Relaxed surfaces of MgB4O7 (Pmn21)

Miller indices refer to the conventional cell with roughly a = 10.4 Å, b = 4.3 Å, c = 4.2 Å. A slab's termination, or an adsorbate's site, needn't be the most stable one. Unless it was free, the lattice is the bulk crystal's, which may come from another functional.

A (110) slab (24 B, 6 Mg and 42 O atoms), relaxed in r2SCAN+rVV10:
72
Lattice="4.1984 0 0 0 11.4618 0 0 0 26.2517" pbc="T T F"
O 0.193 7.767 7.144
O 0.968 2.169 7.375
B 0.912 8.886 7.446
O 2.31 8.693 7.495
O 3.065 3.123 7.579
B 3.103 7.496 7.571
O 0.552 10.167 7.703
B 2.227 2.127 7.904
B 0.154 3.034 8.024
O 2.704 6.366 8.103
Mg 2.837 10.526 8.195
O 2.586 1.12 8.811
O 0.554 3.671 9.182
Mg 2.182 5.746 9.806
O 0.851 8.225 9.923
O 2.646 9.785 10.058
B 2.318 1.443 10.243
B 2.146 8.492 10.17
B 0.285 2.959 10.427
O 0.914 1.685 10.554
O 2.988 2.774 10.624
O 2.914 7.479 10.655
B 0.152 7.497 10.939
O 0.582 6.098 10.962
O 2.783 0.452 11.152
B 2.349 10.554 11.245
O 0.843 3.796 11.531
O 0.939 10.535 11.615
O 2.916 4.863 11.667
B 2.341 3.579 11.791
B 0.132 5.104 11.895
O 0.372 8.128 12.255
B 0.302 9.568 12.445
O 3.022 9.913 12.447
Mg 1.303 0.98 12.505
O 2.472 2.757 12.964
O 0.372 5.485 13.288
Mg 3.402 7.262 13.746
O 0.922 9.791 13.804
B 2.401 10.136 13.807
O 2.471 0.115 13.997
B 2.232 3.138 14.357
B 0.242 4.663 14.461
O 0.816 3.38 14.585
O 3.039 9.17 14.637
O 2.943 4.447 14.721
B 0.25 9.151 15.007
O 0.684 7.79 15.1
B 2.251 0.745 15.313
O 2.681 2.144 15.29
O 0.815 0.763 15.597
O 0.889 5.468 15.628
O 3.014 6.557 15.697
B 2.384 5.283 15.825
B 0.219 6.8 16.008
B 0.047 11.212 16.081
O 0.547 9.919 16.194
O 2.95 0.017 16.329
Mg 0.083 2.497 16.446
O 2.654 4.572 17.069
O 0.487 7.123 17.441
O 0.605 1.876 18.149
Mg 0.737 9.179 18.056
B 2.253 5.209 18.227
B 0.128 6.116 18.348
O 2.651 9.537 18.549
B 1.004 0.746 18.681
O 0.966 5.12 18.673
B 3.011 10.819 18.806
O 0.211 11.011 18.757
O 3.067 6.074 18.877
O 2.292 0.475 19.108
